Relaxed structures: amorphous SiO2/HfO2 with an oxide layer of 75% Sn and 25% Dy

Each slab has the added oxide between SiO2 below and HfO2 above. Learned potentials melted, quenched and relaxed it. DFT then relaxed only its middle, for up to 12 steps.

A slab (Dy2Hf24O111Si24Sn6), relaxed in r2SCAN:
167
Lattice="10.5 0 0 0 10.5 0 0 0 29" pbc="T T F"
O 7.008 1.477 5.163
O 7.602 4.289 5.196
O 7.91 9.407 5.249
O 3.692 1.853 5.364
O 8.846 6.849 5.422
O 3.615 4.779 5.464
O 2.352 7.379 5.539
O 5.194 10.15 5.567
O 0.074 8.82 5.772
Si 6.789 10.482 5.808
Si 7.038 2.917 5.933
O 2.514 9.981 5.866
Si 9.007 8.393 5.975
Si 3.836 0.393 6.117
Si 3.943 3.288 6.118
Si 7.943 5.652 6.069
Si 2.973 6.073 6.287
Si 1.629 8.667 6.26
O 6.534 6.389 6.381
O 5.534 3.272 6.474
O 1.665 5.462 7.038
O 8.116 2.613 7.099
O 2.869 3.189 7.348
O 4.109 6.675 7.293
O 8.678 5.124 7.433
O 6.96 10.434 7.429
O 8.649 8.45 7.573
O 3.984 0.674 7.723
O 0.127 3.354 7.652
Si 5.672 6.67 7.712
Si 1.584 4.051 7.816
Si 9.042 3.619 7.947
O 1.655 8.47 7.886
Si 7.398 9.168 8.349
O 6.181 8.06 8.408
O 5.913 5.393 8.68
Si 3.62 0.567 9.311
O 1.748 4.214 9.43
O 8.718 3.678 9.521
Si 1.642 8.635 9.492
O 2.509 9.975 9.717
O 0.067 8.847 9.817
O 7.996 9.567 9.762
O 3.045 1.953 9.9
O 4.97 0.162 10.123
O 4.168 4.306 10.214
Si 5.352 5.369 10.215
Si 2.824 3.466 10.392
O 2.116 7.432 10.476
Si 9.41 9.685 10.52
O 9.838 0.715 10.703
O 4.883 6.81 10.762
Si 9.211 4.159 10.972
O 6.503 4.806 11.208
O 9.204 5.749 11.232
O 5.848 2.253 11.311
O 0.057 3.382 11.365
Si 5.53 0.682 11.551
O 6.915 10.457 11.921
O 8.247 3.257 12.044
O 2.517 3.507 11.972
Sn 3.359 7.069 11.995
O 9.24 9.012 12.009
Si 6.59 3.448 12.061
Sn 9.898 1.779 12.31
Sn 9.444 7.133 12.576
O 4.526 0.472 12.796
O 3.268 8.715 12.987
O 3.688 5.65 13.288
Si 1.745 3.377 13.372
O 0.673 7.052 13.447
O 1.03 1.88 13.455
O 6.12 3.536 13.56
Sn 7.545 9.672 13.572
O 8.883 0.82 13.664
O 7.926 7.654 13.683
O 0.667 4.54 13.762
Si 4.207 9.728 13.842
O 5.655 8.982 14.183
O 2.728 3.249 14.666
Si 0.729 5.915 14.665
Si 6.596 3.768 15.114
O 3.457 10.31 15.124
Sn 3.693 4.988 15.229
O 7.157 5.255 15.231
O 7.808 9.924 15.527
Dy 1.853 1.223 15.631
O 7.428 2.522 15.645
O 2.023 5.985 15.588
O 9.954 6.193 15.619
Dy 6.764 7.34 15.582
Sn 8.868 1.153 15.714
O 5.096 3.547 15.83
O 10.192 2.593 15.998
O 4.799 6.452 16.019
O 0.104 10.328 16.14
O 8.634 7.99 17.511
O 1.477 2.073 17.578
O 3.504 4.588 17.624
Hf 9.827 6.251 17.618
O 6.051 8.132 17.608
O 3.7 1.093 17.671
O 6.167 1.069 17.668
O 8.718 4.548 17.734
O 9.002 1.04 17.831
O 3.57 8.268 17.825
Hf 5.012 2.866 17.877
O 5.982 4.728 17.918
Hf 10.035 9.559 17.882
Hf 10.19 3.007 18.036
Hf 4.913 9.931 18.047
O 0.718 4.883 18.141
Hf 4.74 6.398 18.059
O 0.637 7.746 18.241
O 1.133 10.089 19.017
Hf 7.496 1.11 19.243
Hf 2.302 1.268 19.216
Hf 2.298 4.445 19.254
Hf 7.43 4.633 19.285
Hf 7.418 8.084 19.251
Hf 2.268 8.33 19.255
O 6.352 2.822 19.437
O 6.305 9.851 19.514
O 3.691 2.898 19.625
O 3.234 6.374 19.623
O 8.82 6.39 19.638
O 6.189 6.486 19.584
O 8.859 9.746 19.649
O 8.839 2.854 19.701
O 3.612 9.965 19.721
O 1.051 2.873 19.758
O 2.443 1.144 21.373
O 7.693 1.127 21.372
O 2.444 4.638 21.366
O 7.693 4.628 21.367
O 2.443 8.146 21.37
O 7.693 8.13 21.37
O 4.972 1.135 21.566
O 10.222 1.137 21.568
O 4.972 4.635 21.562
O 10.222 4.635 21.568
O 4.972 8.138 21.564
O 10.22 8.14 21.57
Hf 3.86 6.387 21.848
Hf 3.857 2.886 21.851
Hf 9.108 2.884 21.854
Hf 9.11 6.384 21.853
Hf 3.856 9.887 21.855
Hf 9.106 9.887 21.857
Hf 1.193 1.14 22.96
Hf 6.442 1.13 22.957
Hf 1.198 4.638 22.954
Hf 6.445 4.63 22.952
Hf 1.195 8.14 22.956
Hf 6.443 8.131 22.955
O 2.491 2.893 23.328
O 7.737 2.879 23.325
O 2.493 6.39 23.32
O 7.742 6.375 23.325
O 2.488 9.891 23.33
O 7.737 9.876 23.331
O 0.047 2.889 23.384
O 5.296 2.883 23.379
O 0.053 6.389 23.379
O 5.3 6.384 23.376
O 0.045 9.892 23.386
O 5.295 9.883 23.383

A slab (Dy2Hf24O111Si24Sn6), relaxed in r2SCAN:
167
Lattice="10.5 0 0 0 10.5 0 0 0 29" pbc="T T F"
O 0.666 5.363 5.069
O 9.705 2.914 5.151
O 2.442 7.147 5.438
O 4.953 0.424 5.509
O 10.183 0.298 5.578
O 7.594 1.298 5.589
O 0.193 8.203 5.675
O 2.316 9.972 5.675
Si 9.18 1.547 5.927
Si 10.303 4.247 5.884
O 4.221 5.457 5.917
Si 0.956 6.766 5.892
O 5.508 2.968 6.044
O 4.506 8.368 6.137
Si 0.749 9.684 6.141
Si 6.073 1.426 6.191
O 6.653 5.391 6.182
Si 3.874 9.891 6.212
O 9.153 5.271 6.343
Si 3.725 6.947 6.374
Si 5.353 4.503 6.561
O 0.578 3.699 7.205
Si 7.882 5.614 7.188
O 9.308 1.839 7.526
O 0.909 6.389 7.491
O 6.154 0.969 7.757
O 7.91 7.113 7.838
O 0.769 9.697 7.774
O 3.804 10.355 7.776
O 3.369 6.848 7.971
O 5.13 4.514 8.182
Si 10.492 2.656 8.301
O 7.689 4.542 8.409
Si 4.909 0.551 8.726
O 1.204 1.643 8.679
Si 2.011 6.292 8.677
Si 0.666 0.117 9.099
Si 6.344 4.729 9.286
O 4.401 1.942 9.415
O 2.117 4.958 9.543
Si 7.776 7.255 9.463
O 9.603 0.134 9.64
O 9.96 3.265 9.688
O 1.664 7.483 9.688
O 6.519 6.266 9.889
O 5.113 10.001 9.936
O 7.691 8.785 9.991
O 9.171 6.751 10.114
O 6.326 3.54 10.371
O 1.451 9.941 10.352
Si 4.912 2.794 10.701
Si 8.516 10.04 10.671
Si 1.659 8.445 10.938
O 4.024 4.065 11.054
Si 2.502 4.548 11.091
Si 10.471 3.43 11.221
O 7.352 0.478 11.272
O 1.592 3.231 11.392
O 10.395 5.016 11.546
Si 9.816 6.487 11.554
Hf 5.544 10.474 11.769
O 0.497 7.623 11.889
O 4.965 1.79 11.969
O 2.865 8.448 12.005
O 9.311 9.621 12.04
O 2.475 5.683 12.205
O 9.77 2.531 12.312
O 8.725 6.529 12.739
O 1.77 0.677 13.45
Sn 2.233 7.19 13.469
O 5.393 9.452 13.48
Si 9.044 9.666 13.621
O 5.75 6.838 13.863
O 7.775 8.637 13.954
Dy 0.171 2.021 14.139
Si 6.18 8.358 14.337
O 9.1 0.518 14.448
O 10.195 8.746 14.397
O 0.662 6.312 14.533
Sn 9.201 6.865 14.582
O 2.572 8.759 14.715
Si 2.324 10.356 14.658
O 3.122 5.901 14.842
O 5.089 3.443 14.991
Sn 5.038 5.389 14.97
O 10.178 3.91 15.317
O 2.196 3.054 15.477
O 3.559 0.518 15.593
O 7.803 5.66 15.648
Hf 1.51 4.885 15.822
O 1.164 0.104 15.937
O 6.222 8.361 15.948
Sn 3.91 2.483 16.31
O 8.992 7.661 16.429
Sn 10.127 9.344 16.43
Sn 9.002 4.509 16.829
O 5.329 5.895 16.854
Hf 6.999 7.057 17.229
O 0.22 5.368 17.391
O 2.677 5.048 17.493
Hf 2.687 10.19 17.454
O 8.939 10.404 17.543
O 1.111 8.564 17.616
O 8.318 2.953 17.679
O 4.881 3.482 17.873
O 4.138 8.99 17.935
O 3.625 1.358 18.021
O 1.109 3.032 18.505
O 8.136 5.64 18.482
Hf 4.312 5.247 18.631
O 7.846 8.224 18.696
O 1.429 0.155 19.038
Hf 1.274 4.97 19.132
O 5.674 6.715 19.134
Hf 8.146 10.251 19.302
O 6.889 1.361 19.387
O 2.72 6.735 19.434
Hf 8.111 3.02 19.621
Hf 1.261 8.299 19.613
Dy 4.904 2.194 19.657
O 0.054 6.598 19.738
Hf 4.671 8.335 19.692
O 9.393 1.314 19.913
Hf 0.772 1.794 19.878
Hf 8.653 6.962 19.938
O 3.075 4.116 20.096
O 6.353 3.906 20.199
O 9.93 3.993 20.231
O 9.771 9.027 20.199
O 6.271 9.422 20.236
O 2.941 9.226 20.323
O 4.644 2.705 21.85
O 8.142 2.709 21.849
O 1.149 7.958 21.836
O 4.644 7.956 21.847
O 8.143 7.958 21.84
O 1.141 2.707 21.855
O 1.149 5.233 22.039
O 4.646 5.232 22.04
O 8.147 5.236 22.038
O 1.147 10.488 22.033
O 4.648 10.484 22.046
O 8.145 10.486 22.04
Hf 2.897 4.117 22.333
Hf 6.397 4.119 22.329
Hf 9.895 4.121 22.334
Hf 2.896 9.37 22.325
Hf 6.397 9.37 22.331
Hf 9.896 9.373 22.319
Hf 1.145 1.452 23.434
Hf 4.647 1.456 23.435
Hf 8.146 1.457 23.433
Hf 1.149 6.71 23.423
Hf 4.648 6.703 23.43
Hf 8.148 6.708 23.425
O 2.896 2.749 23.809
O 6.394 2.75 23.804
O 9.89 2.753 23.811
O 2.891 8.002 23.8
O 6.4 7.999 23.802
O 9.898 8.004 23.79
O 2.893 0.307 23.854
O 6.399 0.307 23.861
O 9.899 0.309 23.851
O 2.899 5.559 23.855
O 6.397 5.557 23.853
O 9.898 5.564 23.853

A slab (Dy2Hf24O111Si24Sn6), relaxed in r2SCAN:
167
Lattice="10.5 0 0 0 10.5 0 0 0 30" pbc="T T F"
O 9.567 7.525 5.421
O 6.724 8.22 5.4
O 1.742 6.793 5.877
O 4.538 7.1 5.921
Si 8.147 7.855 6.189
Si 5.357 8.448 6.338
Si 0.199 6.823 6.399
O 7.968 3.675 6.57
O 10.166 5.298 6.649
Si 3.17 6.574 6.649
O 4.016 9.436 6.68
O 5.403 3.307 6.85
O 6.979 1.038 6.862
O 3.407 5.007 6.901
O 7.877 6.436 7.034
O 8.493 9.266 6.971
Si 6.842 2.643 7.198
Si 8.683 5.002 7.255
O 6.141 8.973 7.695
Si 7.304 10.127 7.683
Si 4.506 4.257 7.817
O 0.11 7.643 7.801
O 3.148 7.397 8.054
Si 3.329 9.028 8.129
O 1.824 9.548 8.378
O 5.345 5.358 8.73
O 6.963 2.756 8.808
O 3.683 3.305 8.828
O 8.854 4.557 8.829
Si 0.592 8.653 8.965
O 7.638 0.006 9.209
O 4.172 9.455 9.444
O 10.077 9.801 9.449
O 9.391 1.949 9.455
Si 8.333 3.204 9.579
Si 9.027 0.391 9.908
Si 5.35 5.817 10.298
O 1.103 7.887 10.291
Si 3.704 3.32 10.46
O 4.611 7.2 10.571
Si 4.587 8.785 10.84
O 6.847 6.09 10.864
O 4.486 2.01 11.047
O 2.161 3.418 10.952
O 4.524 4.624 11.021
O 9.349 6.944 10.971
O 8.012 3.392 11.148
O 6.046 9.462 11.114
O 8.61 0.02 11.45
Si 0.377 7.174 11.553
O 1.139 5.759 11.753
Si 8.03 6.621 11.827
Si 7.327 9.72 12.043
Si 1.348 4.209 12.117
O 3.602 9.027 12.092
O 10.374 3.572 12.306
Si 8.783 3.768 12.556
O 7.637 8.125 12.569
Sn 5.341 1.824 12.779
O 8.409 5.364 12.807
O 0.272 7.996 12.922
O 6.731 0.356 13.155
O 5.744 3.644 13.43
O 2.236 3.977 13.468
O 3.204 6.816 13.539
Si 3.57 8.416 13.634
O 8.322 2.731 13.696
O 4.011 1.241 13.998
O 5.033 8.548 14.251
O 2.381 9.274 14.406
O 8.93 9.98 14.388
Sn 3.128 5.229 14.621
Hf 10.468 8.573 14.829
Dy 7.052 8.637 14.941
Sn 8.052 1.205 14.994
Si 6.247 3.932 14.968
Hf 2.82 0.541 15.338
O 7.449 4.914 15.317
O 8.96 7.403 15.328
O 0.972 1.107 15.515
O 4.947 4.897 15.516
O 6.365 2.455 15.674
O 1.122 7.151 15.698
O 6.795 0.001 16.084
O 2.277 4.944 16.39
O 9.161 1.597 16.541
O 3.598 2.198 16.702
Si 0.035 0.791 16.807
Hf 8.536 5.875 16.759
Si 2.014 6.508 16.847
O 3.567 7.121 16.836
O 6.6 7.693 16.808
O 10.48 9.624 16.799
O 3.821 10.157 16.777
Hf 5.318 1.017 17.087
Sn 5.357 6.147 17.24
O 9.721 4.661 17.672
O 7.069 5.409 18.008
O 0.637 1.479 18.182
O 1.417 6.892 18.292
O 8.818 7.328 18.293
Hf 3.326 3.22 18.427
O 4.426 4.877 18.487
Dy 3.48 8.657 18.683
O 5.43 10.029 18.669
O 5.275 2.129 18.764
Hf 7.024 8.598 18.76
O 8.629 9.885 18.79
Sn 10.307 8.617 18.905
O 1.539 9.578 18.943
Sn 10.179 3.268 19.042
O 1.578 4.12 18.954
O 5.298 7.336 18.957
O 8.377 2.41 19.276
O 3.082 1.866 19.898
Hf 1.542 5.866 20.202
Hf 8.463 6.046 20.235
Hf 1.496 0.651 20.254
Hf 4.969 0.776 20.286
Hf 8.683 0.794 20.305
Hf 4.873 5.854 20.34
O 3.159 7.09 20.282
O 10.381 7.174 20.334
O 7.358 7.668 20.432
O 0.027 1.967 20.6
O 10.122 4.701 20.64
O 10.275 9.941 20.744
O 3.45 9.996 20.691
O 6.814 10.459 20.738
O 3.338 4.616 20.795
O 6.766 4.966 20.76
O 1.554 0.683 22.4
O 5.066 0.684 22.397
O 8.559 0.69 22.397
O 1.562 5.932 22.392
O 5.057 5.935 22.395
O 8.558 5.937 22.392
O 1.56 3.403 22.588
O 5.059 3.405 22.585
O 8.559 3.41 22.592
O 1.557 8.655 22.59
O 5.058 8.657 22.594
O 8.558 8.66 22.588
Hf 3.309 4.521 22.875
Hf 6.808 4.524 22.875
Hf 10.31 4.521 22.875
Hf 3.308 9.769 22.88
Hf 6.808 9.775 22.882
Hf 10.308 9.775 22.881
Hf 1.558 1.936 23.983
Hf 5.059 1.937 23.979
Hf 8.558 1.937 23.984
Hf 1.557 7.183 23.978
Hf 5.057 7.184 23.981
Hf 8.557 7.187 23.977
O 3.31 0.64 24.35
O 6.807 5.891 24.349
O 10.31 5.891 24.346
O 6.812 0.642 24.358
O 10.306 0.641 24.358
O 3.309 3.082 24.405
O 6.806 3.086 24.404
O 10.309 3.084 24.407
O 3.308 5.888 24.35
O 3.305 8.331 24.409
O 6.808 8.333 24.407
O 10.306 8.332 24.405

A slab (Dy2Hf24O111Si24Sn6), relaxed in r2SCAN:
167
Lattice="10.5 0 0 0 10.5 0 0 0 30" pbc="T T F"
O 8.241 4.316 5.477
O 5.349 4.508 5.609
O 0.232 5.026 5.596
O 10.277 2.437 5.998
O 2.716 5.594 6.01
O 0.695 7.567 6.066
Si 9.689 3.949 6.182
O 0.072 10.287 6.245
Si 6.854 4.629 6.291
O 8.18 1.117 6.439
Si 1.188 6.043 6.414
O 2.595 9.152 6.425
Si 3.985 4.705 6.535
O 5.634 1.477 6.658
Si 0.996 9.025 6.733
Si 9.772 1.103 6.797
O 3.477 3.138 6.773
O 6.851 6.189 6.801
O 5.046 8.304 7.238
Si 7.044 1.832 7.353
O 6.988 3.467 7.443
Si 4.295 1.884 7.471
Si 3.743 9.258 7.575
Si 5.669 6.847 7.741
O 3.729 0.395 7.788
O 9.613 4.097 7.81
O 4.532 5.652 7.785
O 0.929 5.877 8.025
O 0.747 9.041 8.344
O 9.845 1.242 8.448
O 7.288 1.22 8.849
Si 10.188 5.199 8.848
O 8.365 9.165 8.781
O 4.702 2.615 8.855
O 3.22 8.6 8.968
O 8.946 6.193 9.132
Si 8.637 0.286 9.19
O 6.398 7.083 9.166
Si 7.988 7.59 9.432
Si 1.73 8.311 9.594
O 3.137 4.489 9.916
O 0.393 4.603 10.143
Si 4.396 3.53 10.214
O 1.826 6.782 10.253
Si 1.84 5.169 10.685
O 8.824 0.544 10.758
O 5.718 4.283 10.777
O 1.285 9.164 10.878
O 8.059 8.036 10.954
Sn 5.117 0.62 11.1
O 7.981 3.072 11.207
O 3.977 2.415 11.396
Si 8.254 1.606 11.837
Si 6.936 4.139 11.901
O 4.316 9.642 12.036
O 1.878 4.591 12.175
O 7.7 5.516 12.232
O 6.755 1.012 12.307
Si 0.797 8.889 12.419
Sn 8.614 7.182 12.578
O 0.046 7.429 12.553
O 10.228 10.037 12.77
O 1.326 1.74 12.964
O 9.186 1.747 13.141
Sn 2.773 3.088 13.233
O 6.416 3.477 13.271
O 1.941 9.13 13.499
Si 0.059 0.928 13.552
O 3.928 4.726 13.71
O 7.923 8.358 13.914
Sn 3.809 9.552 13.942
O 3.966 1.451 14.04
Hf 6.146 1.814 14.309
O 3.769 7.508 14.425
O 5.875 10.004 14.528
Si 3.364 5.932 14.63
O 1.786 5.614 15.037
O 0.194 0.586 15.137
Si 6.989 8.914 15.103
O 2.209 3.061 15.327
O 7.569 1.595 15.491
O 5.157 2.798 15.915
O 6.29 7.683 15.889
O 3.473 10.039 15.868
O 10.248 4.099 16.02
Si 1.355 4.342 15.988
O 4.14 5.778 16.072
Sn 3.524 1.596 16.252
O 7.585 4.467 16.257
O 7.896 9.489 16.344
Hf 5.66 4.694 16.69
Sn 0.664 10.175 16.789
Dy 4.194 7.938 16.885
Si 8.984 4.312 17.058
O 1.661 8.504 17.316
O 1.9 1.114 17.436
Dy 7.741 1.009 17.491
O 1.866 4.522 17.49
O 9.189 5.66 17.919
O 6.066 6.33 17.937
Hf 7.458 8.009 17.851
O 9.727 0.3 17.955
O 5.666 9.039 18.028
O 8.812 3.046 18.115
O 4.328 1.414 18.157
O 4.622 4.17 18.282
O 9.459 8.2 18.396
O 3.542 6.817 18.853
Hf 2.65 4.941 19.213
Hf 1.9 8.187 19.268
O 3.496 9.506 19.263
O 7.522 9.773 19.296
Hf 2.659 0.927 19.36
O 6.74 1.832 19.421
O 1.149 6.289 19.624
O 1.102 10.064 19.639
O 2.722 2.92 19.713
Hf 5.047 2.913 19.801
Hf 9.505 6.432 19.753
O 7.541 7.023 19.78
Hf 9.494 9.874 19.839
Hf 5.697 6.189 19.929
Hf 5.476 9.819 19.871
Hf 8.335 3.007 20.165
O 6.683 4.291 20.161
O 9.403 1.271 20.64
O 9.53 4.584 20.642
O 4.453 1.042 20.666
O 4.283 4.777 20.695
O 5.169 8.065 20.72
O 10.063 8.154 20.775
O 3.054 2.892 22.343
O 8.303 2.885 22.343
O 3.053 6.387 22.343
O 8.302 6.389 22.343
O 3.052 9.885 22.341
O 8.302 9.888 22.344
O 0.333 2.886 22.539
O 5.582 2.887 22.541
O 0.331 6.382 22.54
O 5.581 6.388 22.538
O 0.329 9.885 22.539
O 5.582 9.887 22.54
Hf 4.47 1.136 22.823
Hf 9.718 1.137 22.825
Hf 4.468 4.637 22.826
Hf 9.718 4.634 22.826
Hf 4.468 8.138 22.825
Hf 9.717 8.134 22.825
Hf 1.806 2.886 23.929
Hf 7.055 2.886 23.93
Hf 1.805 6.383 23.929
Hf 7.054 6.387 23.928
Hf 1.804 9.884 23.926
Hf 7.056 9.886 23.93
O 3.102 1.138 24.294
O 8.352 1.139 24.301
O 3.101 4.639 24.301
O 8.349 4.637 24.298
O 0.661 8.134 24.349
O 3.102 8.136 24.3
O 8.353 8.137 24.301
O 0.66 1.136 24.352
O 5.91 1.136 24.355
O 0.658 4.634 24.355
O 5.908 4.638 24.353
O 5.911 8.139 24.352

A slab (Dy2Hf24O111Si24Sn6), relaxed in r2SCAN:
167
Lattice="10.5 0 0 0 10.5 0 0 0 30" pbc="T T F"
O 6.974 1.133 5.493
O 1.548 0.157 5.717
O 4.211 0.313 5.674
O 9.504 0.503 5.683
O 8.792 3.213 5.683
Si 8.408 1.641 6.082
O 10.424 8.464 6.211
Si 5.689 0.572 6.344
O 9.564 5.928 6.331
Si 2.854 0.858 6.389
Si 0.152 10.073 6.377
O 3.076 2.492 6.464
Si 8.686 4.574 6.628
O 7.142 5.053 6.61
O 6.045 9.573 6.838
Si 9.586 7.378 7.108
O 4.683 4.481 7.227
O 8.088 7.968 7.207
O 5.433 1.809 7.38
Si 4.251 2.934 7.526
O 8.391 1.663 7.716
Si 5.97 5.375 7.673
O 5.741 6.997 7.753
Si 6.633 8.383 7.751
O 2.651 0.529 8
O 0.215 10.229 8.012
O 0.504 2.255 8.055
O 9.149 4.119 8.122
Si 9.465 2.589 8.518
Si 1.196 0.878 8.633
O 10.138 7.206 8.642
O 3.826 2.789 9.066
O 6.43 4.784 9.109
O 6.766 9.087 9.193
O 1.912 6.824 9.93
O 9.257 2.239 10.075
O 4.455 6.02 10.105
Si 0.337 7.245 10.088
O 1.351 0.634 10.194
Si 5.755 5.14 10.55
Si 3.746 3.2 10.618
O 0.161 8.752 10.684
Si 6.299 9.438 10.693
Si 2.992 5.989 10.808
O 5.807 0.491 10.94
O 2.639 4.373 10.917
O 5.194 3.737 11.112
O 10.206 6.094 11.067
O 5.083 8.52 11.232
Si 0.758 10.128 11.339
O 3.589 1.886 11.545
O 7.718 9.25 11.48
Si 9.499 2.107 11.668
O 6.6 5.77 11.759
O 10.208 0.681 12.03
Si 4.874 1.083 12.128
O 10.242 3.505 12.074
O 3.116 6.682 12.26
Si 10.119 5.113 12.359
O 1.9 9.66 12.355
O 8.127 2.068 12.501
Sn 3.565 8.598 12.523
O 8.746 5.452 13.127
Si 7.914 9.035 13.057
O 4.292 10.425 13.107
Si 7.244 6.043 13.242
O 5.695 1.923 13.262
O 0.85 5.417 13.382
O 7.158 7.658 13.446
O 9.437 8.827 13.591
Si 7.212 1.481 13.689
O 7.277 10.348 13.79
O 1.97 2.264 14.325
O 3.366 8.375 14.474
Sn 1.696 4.132 14.554
O 6.565 5.44 14.588
Dy 3.314 0.738 14.972
O 7.61 2.129 15.09
O 3.372 4.888 15.297
Sn 9.556 8.338 15.484
Sn 3.983 6.922 15.628
O 5.758 7.972 15.818
O 8.77 6.657 15.908
O 0.475 9.546 16.098
O 0.669 4.572 16.246
O 4.121 2.18 16.35
Hf 7.1 5.723 16.543
O 2.156 7.052 16.535
O 8.433 9.612 16.565
O 10.304 2.08 16.817
O 8.465 4.039 16.755
O 5.041 5.807 16.888
O 3.444 10.12 16.918
O 6.014 0.537 16.957
Sn 7.216 2.198 16.992
Si 10.038 3.646 17.018
Hf 4.108 3.991 17.156
Sn 6.589 9.087 17.173
Hf 1.941 8.965 17.436
Hf 9.873 0.27 17.689
O 6.123 3.754 17.667
O 7.097 7.243 18.076
Hf 1.273 5.986 18.171
O 0.045 7.595 18.212
Hf 4.359 1.002 18.328
O 8.319 1.426 18.423
O 10.388 4.238 18.497
O 2.978 5.027 18.502
O 1.052 10.311 18.572
O 3.361 2.698 18.732
O 2.606 7.775 18.915
O 6.029 9.377 19.09
O 9.068 9.737 19.302
O 5.933 1.729 19.501
O 3.485 0.062 19.791
O 5.93 5.47 19.86
Hf 6.281 7.396 19.996
Hf 9.73 7.977 20.032
O 8.984 6.085 20.144
O 1.189 5.513 20.227
Dy 7.364 0.197 20.259
Hf 2.624 3.933 20.305
Hf 6.221 3.635 20.356
Hf 9.88 4.405 20.514
Hf 2.84 8.927 20.515
O 0.987 3.017 20.922
O 8.126 3.16 20.883
O 7.815 8.277 20.94
O 4.562 7.988 20.951
O 0.933 8.328 20.988
O 4.408 3.29 21.052
O 2.754 4.305 22.606
O 6.266 4.302 22.608
O 9.762 4.304 22.609
O 2.758 9.552 22.601
O 6.266 9.552 22.602
O 9.761 9.553 22.602
O 2.757 1.775 22.8
O 6.262 1.775 22.798
O 9.759 1.776 22.803
O 2.76 7.024 22.801
O 6.259 7.023 22.797
O 9.758 7.023 22.801
Hf 1.008 2.891 23.092
Hf 4.509 2.889 23.085
Hf 8.011 2.893 23.09
Hf 1.008 8.138 23.083
Hf 4.51 8.139 23.086
Hf 8.009 8.141 23.084
Hf 2.758 0.3 24.187
Hf 6.261 0.304 24.188
Hf 9.759 0.301 24.189
Hf 2.758 5.553 24.192
Hf 6.259 5.555 24.192
Hf 9.758 5.553 24.194
O 1.008 1.446 24.618
O 4.51 1.448 24.61
O 8.009 1.45 24.617
O 1.011 4.257 24.568
O 4.506 4.258 24.556
O 8.014 4.258 24.567
O 1.008 6.7 24.615
O 4.511 6.7 24.618
O 8.005 6.702 24.615
O 1.011 9.504 24.558
O 4.51 9.507 24.556
O 8.012 9.507 24.559
